Relaxed structures: SnSe2 on SnSb2Te4

In the stack, the two sheets are strained by up to about 3% to share a cell.

The stack (Sb6Se8Sn7Te12), relaxed in r2SCAN+rVV10:
33
Lattice="7.562 0 0 3.781 6.5489 0 0 0 31.7095" pbc="T T F"
Te 7.561 0 7.019
Te 3.781 2.183 7.02
Te 7.561 4.366 7.02
Sb 5.042 0 8.66
Sb 8.821 2.183 8.66
Sb 5.041 4.366 8.659
Te 2.52 0 10.637
Te 6.302 2.182 10.635
Te 2.52 4.366 10.636
Sn 7.561 0 12.536
Sn 3.78 2.182 12.533
Sn 7.563 4.367 12.533
Te 1.263 2.185 14.421
Te 5.039 4.366 14.425
Te 8.82 6.547 14.421
Sb 2.516 0.002 16.398
Sb 6.299 2.18 16.401
Sb 2.527 4.366 16.399
Te 7.551 4.359 18.015
Te 7.563 0.003 18.056
Te 3.788 2.185 18.054
Se 2.195 1.259 21.528
Se 5.978 1.268 21.526
Se 4.096 4.53 21.526
Se 7.883 4.543 21.558
Sn 0.31 0.169 23.124
Sn 4.092 0.174 23.135
Sn 2.204 3.443 23.135
Sn 5.979 3.443 23.134
Se 7.87 2.35 24.723
Se 4.089 2.35 24.726
Se 5.98 5.626 24.723
Se 9.772 5.631 24.724
